Relaxed structures from a DFT study of the aqueous oxidation of the Si-Si bond of SiH(SiH3)2-SiH3 (a cluster model of silicon) by H2O2; 3 further explicit waters, multistep oxidation

They can include metastable forms and fragments. Learned potentials proposed many of the starting structures.

The reactants' complex (18 H, 5 O and 4 Si atoms, singlet), relaxed in B3LYP-D4 in a continuum of water:
27
pbc="F F F"
Si 2.084 -0.984 -0.479
Si 1.65 -0.47 1.768
Si 1.54 1.859 2.054
Si -0.287 -1.584 2.497
O -2.677 0.436 0.425
O -1.339 0.885 0.728
O -2.122 -1.529 -1.335
O -0.824 2.201 -1.566
O -0.925 0.033 -3.303
H 2.178 -2.456 -0.674
H 0.997 -0.468 -1.347
H 3.367 -0.375 -0.924
H 2.804 -0.969 2.573
H 2.906 2.399 2.292
H 0.993 2.524 0.845
H 0.691 2.222 3.22
H -1.064 -2.124 1.354
H 0.11 -2.74 3.35
H -1.163 -0.704 3.31
H -2.511 -0.335 -0.188
H -1.106 1.421 -0.081
H -1.435 -2.098 -0.953
H -1.674 -1.043 -2.066
H -0.812 1.48 -2.237
H 0.076 2.562 -1.566
H -1.412 0.141 -4.135
H -0.045 -0.283 -3.563

The products' complex (18 H, 5 O and 4 Si atoms, singlet), relaxed in B3LYP-D4 in a continuum of water:
27
pbc="F F F"
Si 1.289 -1.883 -1.735
Si 0.027 0.074 -2.075
Si -2.271 -0.376 -2.276
Si 1.452 2.227 -0.355
O 0.276 1.152 -0.819
O -1.751 0.946 1.226
O 0.144 1.31 3.217
O 1.327 -0.919 2.116
O -1.228 -1.754 1.528
H 1.292 -2.678 -2.993
H 2.693 -1.547 -1.377
H 0.704 -2.715 -0.652
H 0.501 0.726 -3.33
H -3.059 0.885 -2.29
H -2.487 -1.096 -3.56
H -2.752 -1.235 -1.164
H 2.615 1.496 0.199
H 1.88 3.02 -1.533
H 0.863 3.109 0.675
H 1.798 -1.425 2.795
H -1.145 1.142 0.488
H -0.584 1.301 2.548
H 0.586 2.164 3.098
H -0.273 -1.577 1.713
H 1.026 -0.094 2.569
H -1.237 -2.217 0.676
H -1.687 -0.036 1.312

An intermediate (18 H, 5 O and 4 Si atoms, singlet), relaxed in B3LYP-D4 in a continuum of water:
27
pbc="F F F"
Si 2.174 -1.53 -1.267
Si 0.292 -0.132 -1.257
Si -0.293 0.307 -3.484
Si 0.916 1.898 -0.221
O -0.072 1.153 1.404
O 0.045 2.04 2.553
O -2.629 0.541 1.372
O -2.097 -1.803 2.034
O 0.288 -1.223 2.472
H 3.369 -0.79 -1.754
H 2.466 -2.011 0.113
H 1.998 -2.729 -2.133
H -0.818 -0.911 -0.635
H 0.871 0.851 -4.234
H -0.747 -0.926 -4.185
H -1.394 1.306 -3.573
H 1.69 2.359 -1.478
H -0.035 3.045 -0.172
H 2.082 1.973 0.713
H -1.058 -1.668 2.217
H 1.008 2.067 2.703
H -2.985 0.631 0.474
H -1.673 0.865 1.325
H -2.418 -0.841 1.706
H -2.19 -2.419 1.286
H 0.264 -0.311 2.039
H 0.947 -1.739 1.982
